Relaxed structures from a DFT study of interstitial O in amorphous InGaZnO4 of low density (5.24 g/cm³)

They can include metastable forms and reference structures, such as a clean host or a free molecule. Learned potentials proposed many of the starting structures, and made any amorphous part.

A periodic cell (Ga24In24O97Zn24), relaxed in r2SCAN:
169
Lattice="13.4327 0 0 0 13.4327 0 0 0 13.4327" pbc="T T T"
O 3.072 0.308 0.233
O 3.831 6.258 0.181
O 1.669 2.859 0.362
Zn 7.208 12.444 0.536
Zn 7.331 3.831 0.597
Ga 3.378 2.126 0.717
In 5.734 7.003 0.776
O 13.095 5.101 0.934
In 9.694 6.234 0.945
O 9.977 8.255 0.869
In 1.474 9.888 0.869
Ga 8.504 9.281 1.044
O 12.775 9.585 0.97
In 4.21 12.412 1.332
O 3.319 10.506 1.506
Ga 0.959 3.984 1.64
In 13.022 7.215 1.607
O 7.212 8.161 1.694
O 8.339 5.101 1.796
Zn 2.944 6.652 1.837
O 6.012 13.354 1.904
O 6.907 2.874 2.225
O 1.5 7.922 2.178
O 8.239 11.864 2.176
O 3.953 1.951 2.397
O 11.213 6.111 2.545
O 8.575 10.466 2.475
Zn 11.675 4.207 2.62
O 2.144 5.008 2.566
Ga 5.702 1.634 2.692
O 13.207 3.064 2.724
O 4.712 7.498 2.698
Ga 12.468 10.131 2.72
O 5.661 10.506 2.92
O 0.815 10.633 3.016
Ga 6.152 8.748 3.076
O 10.177 3.239 3.218
Ga 3.835 10.476 3.288
O 12.394 8.348 3.379
In 8.155 3.961 3.512
O 3.427 12.316 3.451
O 11.253 11.126 3.596
In 6.707 12.263 3.68
Zn 1.363 8.852 3.871
Zn 1.442 12.248 3.947
O 0.083 0.182 4.028
Ga 10.953 7.324 3.978
O 9.3 8.093 3.984
Ga 0.105 2.019 4.218
O 6.236 0.907 4.329
Zn 2.189 4.509 4.391
In 9.545 10.177 4.403
O 3.352 9.244 4.529
Zn 11.927 12.665 4.603
Ga 10.326 2.195 4.701
O 7.062 5.27 4.659
O 1.665 2.713 4.837
O 6.367 8.267 4.818
Zn 7.875 7.002 4.946
O 10.35 0.353 5.013
In 4.469 7.411 4.995
O 8.201 11.592 5.074
O 8.561 2.632 5.186
O 12.066 2.548 5.331
O 4.089 5.384 5.318
Zn 3.897 12.806 5.328
O 5.537 11.844 5.459
Ga 7.083 1.703 5.741
O 11.403 6.863 5.7
O 0.949 8.827 5.693
O 1.217 5.564 5.806
O 2.173 11.709 5.8
In 13.385 7.14 6.142
Zn 5.999 4.8 6.163
O 10.259 9.664 6.287
O 12.417 11.829 6.358
Zn 2.026 1.951 6.543
Ga 7.03 11.905 6.478
O 3.632 0.704 6.642
In 2.672 9.738 6.617
Ga 9.569 0.222 6.661
O 5.974 2.839 6.664
O 8.498 6.801 6.725
O 7.71 0.281 6.784
Zn 10.081 7.819 6.921
In 2.898 5.302 7.027
O 3.648 7.838 6.982
O 0.52 0.957 7.182
Ga 11.109 10.94 7.237
In 0.772 12.288 7.24
In 12.329 2.214 7.387
O 10.137 1.826 7.484
Ga 4.527 2.135 7.537
O 3.119 3.304 7.478
O 10.081 12.363 7.873
O 5.896 5.576 7.985
O 7.176 11.17 8.078
O 13.055 7.529 8.22
O 1.167 10.176 8.163
O 3.919 10.974 8.21
Zn 3.626 12.971 8.329
O 12.91 3.894 8.519
In 7.472 7.02 8.464
O 2.275 6.017 8.822
O 11.576 9.984 8.756
O 9.463 7.995 8.906
Ga 13.245 9.214 8.944
Zn 5.676 10.257 8.938
Ga 9.173 2.163 9.027
In 4.168 7.402 9.038
O 6.015 8.348 9.038
O 4.47 1.131 9.075
O 1.771 12.674 9.058
In 0.114 5.773 9.191
Zn 8.346 12.149 9.159
Zn 6.628 4.28 9.301
O 12.188 1.501 9.433
O 7.49 2.568 9.534
Zn 10.946 13.322 9.655
Zn 0.359 0.39 9.832
Ga 10.138 9.447 9.84
In 2.483 10.702 9.843
O 9.081 0.427 9.893
Ga 11.943 3.334 10.076
O 8.193 5.62 10.062
O 10.12 3.227 10.186
O 12.47 12.373 10.189
O 11.738 5.46 10.279
O 3.346 8.899 10.342
O 5.125 3.99 10.428
O 9.29 10.966 10.363
In 10.01 6.584 10.524
Zn 2.551 5.112 10.57
O 0.263 9.521 10.724
O 6.077 11.093 10.657
In 4.324 2.163 10.87
O 2.412 3.242 10.907
O 3.967 6.431 10.97
O 0.836 6.021 11.182
O 10.671 8.427 11.247
O 3.3 12.114 11.27
In 7.701 1.224 11.417
Zn 8.859 4.19 11.409
O 5.696 0.662 11.527
Ga 5.13 12.367 11.539
O 1.07 0.829 11.608
O 12.873 3.364 11.712
Zn 0.665 7.885 11.785
In 12.738 11.166 11.778
Ga 1.096 2.625 12.01
Ga 3.651 7.978 12.04
Zn 6.22 9.983 12.248
Ga 9.252 11.398 12.16
In 4.829 4.885 12.273
In 12.45 5.367 12.331
Ga 2.045 12.929 12.381
O 8.057 2.901 12.52
O 10.174 5.48 12.49
O 8.393 12.976 12.555
O 5.287 8.451 12.738
O 10.937 10.937 12.733
O 4.461 2.895 12.917
O 2.104 8.509 12.865
O 0.973 11.553 12.944
O 12.574 7.371 13.001
Zn 11.296 8.949 13.043
O 8.05 10.219 12.998
O 6.582 5.438 13.174
O 5.512 11.702 13.246

A periodic cell (Ga24In24O97Zn24), relaxed in HSE06:
169
Lattice="13.4327 0 0 0 13.4327 0 0 0 13.4327" pbc="T T T"
O 3.82 6.227 0.208
O 3.074 0.296 0.251
O 1.678 2.849 0.353
Zn 7.208 12.444 0.537
Zn 7.346 3.823 0.591
Ga 3.387 2.115 0.715
In 5.7 7.015 0.779
O 13.067 5.068 0.906
In 9.72 6.226 0.937
O 9.95 8.238 0.863
O 12.785 9.605 0.94
In 1.476 9.88 0.865
Ga 8.488 9.272 1.042
In 4.212 12.405 1.336
O 3.305 10.518 1.509
Ga 0.924 3.954 1.606
In 13.043 7.171 1.607
O 7.189 8.164 1.685
O 8.415 5.046 1.771
Zn 2.95 6.629 1.873
O 6.004 13.339 1.912
O 6.905 2.868 2.224
O 1.493 7.906 2.173
O 8.225 11.836 2.181
O 3.969 1.953 2.388
O 11.227 6.09 2.548
O 8.596 10.477 2.451
Zn 11.636 4.168 2.588
O 2.046 5.015 2.574
Ga 5.71 1.625 2.693
O 13.189 3.047 2.716
O 4.704 7.503 2.704
Ga 12.468 10.113 2.691
O 5.651 10.5 2.923
O 0.809 10.617 3.003
Ga 6.133 8.739 3.067
O 10.165 3.169 3.186
O 12.401 8.329 3.339
Ga 3.831 10.476 3.283
O 3.418 12.311 3.449
In 8.17 3.933 3.492
O 11.253 11.084 3.585
In 6.703 12.25 3.677
Zn 1.363 8.855 3.862
Zn 1.436 12.237 3.923
O 0.048 0.146 3.981
Ga 10.973 7.316 3.969
O 9.329 8.09 3.985
Ga 0.05 1.966 4.197
O 6.255 0.892 4.317
Zn 1.865 4.505 4.368
In 9.54 10.164 4.392
O 3.346 9.26 4.533
Zn 11.908 12.624 4.597
Ga 10.312 2.157 4.684
O 7.155 5.246 4.666
O 1.587 2.688 4.825
O 6.387 8.283 4.804
Zn 7.889 7.004 4.944
O 10.348 0.328 5.027
In 4.496 7.494 5.078
O 8.185 11.557 5.053
O 8.567 2.609 5.177
O 12.037 2.53 5.319
Zn 3.898 12.791 5.329
O 4.225 5.5 5.446
O 5.546 11.849 5.456
Ga 7.089 1.69 5.732
O 11.422 6.883 5.698
O 0.952 8.825 5.689
O 1.212 5.598 5.83
O 2.154 11.717 5.802
Zn 6.064 4.818 6.178
In 13.378 7.176 6.173
O 10.255 9.681 6.28
O 12.421 11.813 6.364
Zn 2.026 1.935 6.515
Ga 7.042 11.896 6.465
O 3.633 0.708 6.628
O 5.981 2.824 6.642
In 2.64 9.772 6.622
Ga 9.579 0.229 6.678
O 8.477 6.854 6.739
O 7.724 0.267 6.767
Zn 10.068 7.841 6.917
In 2.918 5.275 7.001
O 3.658 7.955 7.026
O 0.489 0.959 7.109
Ga 11.109 10.938 7.242
In 0.761 12.313 7.229
In 12.328 2.224 7.373
O 3.111 3.293 7.435
O 10.145 1.826 7.499
Ga 4.53 2.144 7.506
O 10.097 12.367 7.88
O 5.982 5.555 8.014
O 7.182 11.183 8.072
O 13.09 7.542 8.24
O 1.166 10.192 8.191
O 3.924 11.02 8.213
Zn 3.621 13.012 8.335
O 12.905 3.907 8.498
In 7.479 7.022 8.491
O 2.293 6.008 8.783
O 11.572 9.979 8.756
O 9.47 7.994 8.922
Zn 5.69 10.262 8.93
Ga 9.187 2.161 9.043
In 4.144 7.444 9.05
O 6.006 8.342 9.038
Ga 13.246 9.232 8.975
O 1.753 12.698 9.034
O 4.461 1.178 9.062
In 0.122 5.774 9.183
Zn 8.376 12.138 9.152
O 12.214 1.505 9.411
Zn 6.666 4.291 9.352
O 7.514 2.564 9.561
Zn 10.96 13.338 9.669
In 2.515 10.744 9.818
Zn 0.354 0.377 9.874
O 9.091 0.428 9.902
Ga 10.145 9.44 9.854
Ga 11.966 3.332 10.06
O 8.225 5.63 10.094
O 10.152 3.219 10.185
O 11.748 5.467 10.267
O 3.317 8.928 10.341
O 12.46 12.386 10.258
O 9.284 10.948 10.374
O 5.145 4.018 10.467
In 10.027 6.585 10.522
Zn 2.559 5.13 10.551
O 6.041 11.086 10.663
O 0.202 9.516 10.759
In 4.35 2.191 10.859
O 2.433 3.258 10.903
O 3.954 6.456 10.976
O 0.833 6.032 11.157
O 10.664 8.414 11.257
O 3.291 12.142 11.261
In 7.709 1.222 11.421
Zn 8.918 4.175 11.431
O 5.705 0.667 11.493
Ga 5.124 12.379 11.536
O 1.088 0.839 11.624
O 12.902 3.375 11.686
Zn 0.65 7.889 11.797
In 12.734 11.168 11.825
Ga 1.121 2.635 11.997
Ga 3.637 8.007 12.025
Ga 9.246 11.391 12.166
In 4.816 4.891 12.301
In 12.455 5.366 12.309
Zn 6.209 9.989 12.256
Ga 2.046 12.932 12.398
O 8.08 2.886 12.519
O 10.206 5.478 12.49
O 8.391 12.972 12.552
O 5.262 8.457 12.745
O 10.925 10.927 12.737
O 4.447 2.89 12.907
O 2.099 8.509 12.867
O 12.576 7.351 13.025
O 8.04 10.219 13.003
O 0.979 11.559 12.955
Zn 11.286 8.931 13.055
O 6.55 5.436 13.221
O 5.501 11.72 13.241

A periodic cell (Ga24In24O97Zn24, charge -1, net moment 1 μB), relaxed in r2SCAN:
169
Lattice="13.4327 0 0 0 13.4327 0 0 0 13.4327" pbc="T T T"
O 3.046 0.275 0.087
In 6.34 6.964 0.208
O 1.71 2.808 0.371
O 4.379 6.143 0.366
Zn 7.502 3.78 0.51
Zn 7.241 12.414 0.495
Ga 3.42 2.044 0.583
In 9.606 6.41 0.895
In 1.529 9.882 0.888
O 13.194 5.113 0.983
O 10.028 8.449 1.101
O 12.85 9.567 1.078
Ga 8.502 9.402 1.351
In 4.237 12.629 1.437
O 3.284 10.702 1.533
Ga 1.019 3.953 1.662
O 8.171 5.244 1.712
In 13.087 7.214 1.657
O 7.164 8.156 1.698
Zn 3.187 6.573 1.835
O 4.295 1.385 2.041
O 7.071 2.803 2.147
O 1.611 7.859 2.157
O 6.472 13.108 2.152
Zn 11.691 4.244 2.522
O 2.317 4.893 2.515
O 11.188 6.13 2.494
Ga 6.013 1.478 2.673
O 13.201 3.057 2.701
O 8.501 10.625 2.694
Ga 12.571 10.079 2.842
O 5.601 10.319 2.86
O 4.495 7.421 2.999
Ga 5.974 8.51 3.033
O 0.901 10.619 3.103
O 10.166 3.347 3.211
Ga 3.826 10.571 3.311
In 8.143 4.077 3.45
O 12.451 8.279 3.472
O 3.491 12.426 3.506
In 6.963 11.695 3.649
O 11.318 11.081 3.656
Zn 1.518 8.793 3.856
Ga 10.956 7.258 3.982
O 9.309 8.027 4.028
O 0.08 0.193 4.055
Zn 1.485 12.255 4.081
Ga 0.082 2.034 4.215
Zn 2.238 4.538 4.38
In 9.614 10.101 4.434
O 5.889 1.233 4.485
O 3.363 9.391 4.599
Zn 11.912 12.684 4.608
Ga 10.299 2.261 4.677
O 7.04 5.283 4.683
O 1.694 2.699 4.763
O 6.344 8.264 4.825
O 10.329 0.41 4.953
Zn 7.846 7.034 5.01
Zn 4.391 13.344 4.983
O 8.507 2.674 5.103
In 4.407 7.467 5.127
O 12.044 2.587 5.325
O 8.388 11.625 5.257
O 5.669 11.908 5.326
O 4.024 5.378 5.41
O 11.381 6.776 5.713
O 0.991 8.78 5.663
Ga 7.031 1.851 5.784
O 1.161 5.536 5.751
O 2.067 11.762 5.885
Zn 5.896 4.877 6.147
In 13.356 7.148 6.094
O 10.31 9.57 6.334
O 12.283 11.893 6.415
O 3.688 0.743 6.544
Zn 2.005 1.895 6.469
Ga 7.041 12.013 6.499
Ga 9.534 0.191 6.589
In 2.629 9.832 6.611
O 7.675 0.388 6.753
O 8.477 6.792 6.78
O 5.994 2.959 6.86
Zn 10.107 7.73 7.006
O 3.589 7.913 7.027
In 2.76 5.246 7.058
O 0.473 1.007 7.19
Ga 11.028 10.92 7.29
In 0.657 12.318 7.265
O 10.094 1.802 7.446
In 12.284 2.276 7.399
Ga 4.477 2.16 7.545
O 3.021 3.258 7.49
O 9.976 12.352 7.873
O 5.771 5.71 7.982
O 7.053 11.289 8.111
Zn 3.572 12.943 8.147
O 13.001 7.547 8.181
O 1.091 10.202 8.155
O 3.896 10.984 8.188
O 12.835 3.955 8.54
In 7.492 7.057 8.534
O 2.209 6.025 8.839
O 11.53 10.003 8.832
Ga 13.202 9.208 8.938
O 4.394 1.087 9.028
Ga 9.131 2.159 8.987
In 4.205 7.343 8.992
O 9.461 7.942 9.02
Zn 5.628 10.274 8.994
O 1.744 12.71 9.031
Zn 6.456 4.255 9.11
O 6.014 8.379 9.075
In 13.428 5.835 9.247
Zn 8.334 12.085 9.211
O 12.142 1.551 9.435
O 7.477 2.663 9.578
Zn 10.919 13.382 9.617
Zn 0.323 0.44 9.79
In 2.44 10.721 9.786
O 9.029 0.424 9.872
Ga 10.132 9.38 9.932
O 8.145 5.603 9.994
O 10.045 3.236 10.139
Ga 11.854 3.423 10.113
O 12.435 12.396 10.128
O 3.376 8.933 10.241
O 4.984 3.993 10.297
O 11.648 5.496 10.354
O 9.217 10.885 10.454
Zn 2.501 5.115 10.567
O 0.285 9.498 10.706
O 6.085 11.133 10.719
In 4.272 2.14 10.801
O 2.378 3.236 10.937
In 9.833 6.566 10.9
O 3.929 6.458 11.016
Zn 8.421 4.06 11.137
O 0.818 6.038 11.203
O 3.263 12.066 11.236
In 7.703 1.131 11.424
O 10.713 8.439 11.368
O 5.679 0.662 11.465
O 1.005 0.805 11.591
Ga 5.06 12.383 11.559
O 12.858 3.375 11.724
In 12.723 11.147 11.688
Zn 0.705 7.901 11.838
Ga 3.721 8.125 11.914
Ga 1.053 2.595 12.017
In 4.827 4.85 12.208
Ga 9.3 11.369 12.235
Zn 6.316 10.081 12.322
Ga 1.983 12.872 12.322
In 12.465 5.385 12.396
O 8.202 2.76 12.499
O 8.291 7.235 12.626
O 5.359 8.521 12.619
O 8.486 12.982 12.611
O 6.83 5.161 12.669
O 10.368 5.415 12.698
O 4.501 2.874 12.844
O 10.995 10.965 12.77
O 2.211 8.504 12.865
O 0.937 11.49 12.891
O 12.645 7.414 13.058
Zn 11.332 8.979 13.179
O 8.027 10.428 13.29
O 5.467 11.861 13.311

A periodic cell (Ga24In24O97Zn24, charge -1, net moment 1 μB), relaxed in HSE06:
169
Lattice="13.4327 0 0 0 13.4327 0 0 0 13.4327" pbc="T T T"
O 3.034 0.261 0.111
In 6.288 6.996 0.181
O 4.306 6.21 0.315
O 1.71 2.8 0.383
Zn 7.5 3.779 0.523
Zn 7.235 12.421 0.496
Ga 3.414 2.027 0.593
In 9.608 6.391 0.883
In 1.532 9.88 0.885
O 13.205 5.113 0.957
O 12.855 9.589 1.04
O 9.991 8.423 1.086
Ga 8.473 9.381 1.34
In 4.227 12.619 1.443
O 3.276 10.701 1.544
In 13.09 7.2 1.644
Ga 1.008 3.95 1.657
O 8.248 5.195 1.731
O 7.13 8.138 1.686
Zn 3.167 6.573 1.844
O 4.307 1.366 2.035
O 7.063 2.793 2.162
O 1.587 7.862 2.15
O 6.478 13.089 2.166
Zn 11.67 4.227 2.531
O 2.295 4.891 2.521
O 11.206 6.12 2.488
Ga 6.017 1.458 2.678
O 13.194 3.061 2.699
O 8.488 10.591 2.687
Ga 12.559 10.085 2.799
O 5.593 10.288 2.876
O 4.474 7.401 3.025
Ga 5.956 8.478 3.04
O 0.884 10.618 3.086
O 10.163 3.31 3.214
Ga 3.824 10.562 3.318
O 12.439 8.288 3.42
In 8.151 4.046 3.457
O 3.497 12.415 3.507
O 11.311 11.072 3.631
In 6.96 11.661 3.64
Zn 1.49 8.808 3.85
O 0.071 0.189 4.026
Ga 10.975 7.255 3.968
O 9.329 8.018 4.044
Zn 1.48 12.252 4.061
Ga 0.074 2.025 4.205
Zn 2.212 4.533 4.381
In 9.622 10.089 4.415
O 5.894 1.227 4.485
O 3.345 9.386 4.6
Zn 11.908 12.671 4.594
Ga 10.304 2.243 4.682
O 1.684 2.689 4.745
O 7.08 5.249 4.703
O 6.333 8.226 4.822
O 10.337 0.401 4.971
Zn 7.851 7.016 5.02
Zn 4.412 13.331 4.987
O 8.517 2.652 5.111
In 4.396 7.475 5.149
O 8.381 11.586 5.226
O 12.045 2.58 5.327
O 5.691 11.902 5.319
O 4.039 5.4 5.454
O 11.409 6.79 5.699
O 0.99 8.748 5.666
Ga 7.038 1.835 5.781
O 1.168 5.529 5.771
O 2.043 11.739 5.872
In 13.368 7.131 6.125
Zn 5.917 4.866 6.167
O 10.312 9.587 6.319
Zn 2.02 1.883 6.444
O 12.295 11.886 6.41
O 3.695 0.729 6.547
Ga 7.07 11.999 6.48
Ga 9.554 0.211 6.611
In 2.605 9.826 6.607
O 7.697 0.371 6.736
O 5.995 2.93 6.849
O 8.479 6.812 6.798
Zn 10.105 7.749 6.982
O 3.604 7.952 7.041
O 0.467 1.005 7.135
In 2.761 5.219 7.066
In 0.662 12.33 7.245
Ga 11.034 10.925 7.279
In 12.307 2.283 7.394
O 10.113 1.813 7.461
Ga 4.482 2.15 7.538
O 3.027 3.244 7.472
O 9.994 12.358 7.873
O 5.815 5.707 8.003
O 7.073 11.298 8.1
O 13.018 7.549 8.196
O 1.101 10.196 8.172
O 3.897 10.998 8.188
Zn 3.566 12.957 8.167
O 12.842 3.961 8.532
In 7.501 7.061 8.547
O 2.205 6.017 8.822
O 11.531 10.006 8.819
O 4.379 1.109 9.039
Ga 9.147 2.166 8.995
In 4.205 7.374 8.996
O 9.461 7.955 9.028
Ga 13.202 9.218 8.951
Zn 5.648 10.286 8.978
O 1.72 12.706 9.015
O 6.019 8.382 9.061
Zn 6.487 4.289 9.18
In -0.001 5.838 9.249
Zn 8.357 12.088 9.203
O 12.17 1.551 9.418
O 7.508 2.678 9.592
Zn 10.927 13.403 9.645
Zn 0.32 0.415 9.83
In 2.465 10.73 9.77
O 9.033 0.437 9.879
Ga 10.138 9.395 9.929
O 8.17 5.619 10.032
O 10.085 3.224 10.14
Ga 11.886 3.414 10.105
O 3.351 8.933 10.246
O 12.416 12.41 10.207
O 5.001 4.004 10.337
O 11.661 5.496 10.346
O 9.214 10.888 10.461
Zn 2.498 5.137 10.562
O 0.237 9.501 10.724
O 6.059 11.155 10.713
In 4.28 2.162 10.803
In 9.871 6.588 10.862
O 2.39 3.257 10.953
O 3.933 6.463 10.997
Zn 8.523 4.059 11.159
O 0.806 6.05 11.192
O 3.255 12.092 11.222
In 7.708 1.149 11.428
O 10.717 8.447 11.356
O 5.689 0.681 11.45
O 1.027 0.82 11.603
Ga 5.053 12.41 11.553
O 12.875 3.384 11.718
In 12.718 11.142 11.733
Zn 0.681 7.91 11.845
Ga 3.702 8.11 11.919
Ga 1.069 2.607 12.025
In 4.803 4.847 12.238
Ga 9.29 11.373 12.241
Zn 6.299 10.107 12.31
Ga 1.982 12.874 12.331
In 12.46 5.385 12.387
O 8.213 2.765 12.505
O 8.278 7.252 12.619
O 5.343 8.544 12.591
O 8.475 12.986 12.606
O 10.357 5.434 12.663
O 6.765 5.176 12.754
O 10.977 10.959 12.775
O 4.472 2.873 12.851
O 2.195 8.519 12.857
O 0.941 11.498 12.899
O 12.625 7.401 13.067
Zn 11.307 8.968 13.183
O 8.014 10.426 13.288
O 5.454 11.891 13.307

A periodic cell (Ga24In24O97Zn24, charge -2), relaxed in r2SCAN:
169
Lattice="13.4327 0 0 0 13.4327 0 0 0 13.4327" pbc="T T T"
O 4.125 6.556 0.034
O 3.021 0.215 0.074
O 1.639 2.727 0.392
Zn 7.205 12.486 0.486
Ga 3.357 1.986 0.604
Zn 7.429 3.831 0.594
In 1.56 9.881 0.814
O 13.265 5.127 0.867
In 9.573 6.472 0.912
O 12.893 9.588 1.005
Ga 8.492 9.399 1.233
O 10.096 8.514 1.354
In 4.231 12.59 1.429
O 3.315 10.653 1.508
Ga 1.028 3.975 1.63
In 13.121 7.198 1.568
O 7.148 8.146 1.584
Zn 3.185 6.624 1.736
O 8.261 5.209 1.792
O 4.249 1.336 2.049
O 1.62 7.868 2.104
O 6.98 2.826 2.225
O 6.415 13.075 2.159
O 2.398 4.877 2.43
O 11.235 6.107 2.397
Zn 11.668 4.232 2.565
O 8.457 10.596 2.625
Ga 5.958 1.451 2.71
O 13.223 3.131 2.729
Ga 12.59 10.101 2.763
O 5.601 10.218 2.852
O 4.51 7.309 2.982
Ga 5.994 8.397 2.97
O 0.921 10.617 3.062
O 10.163 3.319 3.237
Ga 3.837 10.503 3.296
O 12.48 8.295 3.373
In 8.135 4.06 3.513
O 11.333 11.117 3.548
O 3.524 12.359 3.505
In 6.931 11.623 3.637
Ga 11.002 7.256 3.85
Zn 1.503 8.78 3.809
O 0.106 0.206 3.974
Zn 1.499 12.249 4.041
O 9.348 7.966 4.114
Ga 0.119 2.044 4.21
Zn 2.347 4.505 4.307
In 9.641 10.088 4.29
O 5.855 1.143 4.506
Zn 11.935 12.697 4.545
O 3.376 9.317 4.583
Ga 10.305 2.227 4.687
O 1.765 2.676 4.709
O 6.367 8.176 4.774
O 7.145 5.239 4.877
O 10.354 0.39 4.985
O 8.496 2.597 5.093
Zn 7.878 7.011 5.139
In 4.43 7.401 5.115
Zn 4.378 13.222 5.065
O 8.398 11.541 5.2
O 12.064 2.571 5.317
O 5.698 11.823 5.357
O 4.094 5.328 5.481
O 11.483 6.66 5.536
O 1.229 5.49 5.632
O 1.006 8.734 5.618
Ga 7.014 1.787 5.779
O 2.115 11.734 5.832
In 13.425 7.071 6.048
O 10.458 9.581 6.152
Zn 5.959 4.842 6.333
O 12.359 11.886 6.313
Zn 2.073 1.89 6.429
Ga 7.119 11.947 6.491
Ga 9.552 0.206 6.633
O 3.704 0.683 6.612
In 2.63 9.79 6.587
O 7.691 0.332 6.732
Zn 10.268 7.747 6.665
O 5.992 2.889 6.85
O 8.621 6.947 6.919
O 0.502 0.996 7.046
O 3.597 7.851 7.036
In 2.731 5.218 7.059
Ga 11.067 10.94 7.163
In 0.705 12.316 7.204
In 12.28 2.181 7.382
O 10.079 1.834 7.464
O 3.054 3.231 7.504
Ga 4.506 2.12 7.6
O 10.035 12.326 7.817
O 5.911 5.748 8.119
O 12.855 7.526 8.062
O 1.074 10.159 8.06
O 7.096 11.23 8.104
O 3.841 10.967 8.214
Zn 3.516 12.927 8.264
O 12.673 3.86 8.632
O 1.876 5.91 8.739
In 7.591 7.123 8.662
O 11.507 9.997 8.697
Ga 13.168 9.175 8.838
Zn 5.578 10.31 8.935
Ga 9.117 2.13 9.026
In 4.319 7.386 8.989
O 6.072 8.464 9.043
O 4.365 1.066 9.103
O 1.653 12.625 9.055
In 13.186 5.822 9.236
O 12.114 1.306 9.372
Zn 6.667 4.413 9.501
O 9.22 8.213 9.513
O 7.47 2.633 9.585
Zn 7.888 12.112 9.569
Zn 10.716 13.029 9.639
In 2.352 10.597 9.82
Zn 0.196 0.189 9.915
O 8.919 0.402 9.867
Ga 10.181 9.662 9.981
Ga 11.915 3.018 10.136
O 10.116 3.12 10.23
O 8.176 5.627 10.175
O 3.439 8.906 10.267
O 12.297 12.246 10.302
O 5.033 4.007 10.386
O 11.483 5.875 10.419
Zn 2.361 5.14 10.468
O 9.364 11.217 10.532
O 0.401 9.466 10.565
O 6.214 11.37 10.624
In 4.249 2.195 10.837
O 3.851 6.407 10.845
O 2.348 3.269 10.944
In 9.766 6.905 11.088
O 0.703 6.002 11.178
O 3.285 12.076 11.165
In 7.684 1.33 11.434
O 11.152 9.001 11.375
Zn 8.986 4.217 11.455
Ga 5.046 12.489 11.535
O 1.008 0.788 11.585
O 5.664 0.766 11.561
O 12.825 3.321 11.718
Zn 0.597 7.87 11.785
In 12.597 10.867 11.756
Ga 1.054 2.574 12.021
Ga 3.703 7.973 11.985
Zn 6.358 10.21 12.232
In 4.667 4.902 12.256
In 12.362 5.369 12.335
O 5.442 8.602 12.332
Ga 1.969 12.818 12.275
Ga 9.381 11.591 12.369
O 8.248 2.875 12.594
O 10.244 5.316 12.705
O 8.561 7.545 12.733
O 8.439 13.152 12.656
O 2.123 8.517 12.767
O 0.94 11.406 12.773
O 4.381 2.93 12.907
O 6.597 5.165 12.875
O 12.499 7.401 13.034
O 10.985 11.179 13.071
In 6.539 7.139 13.275
Zn 11.242 9.076 13.345
O 8.034 10.545 13.256
O 5.455 11.862 13.252
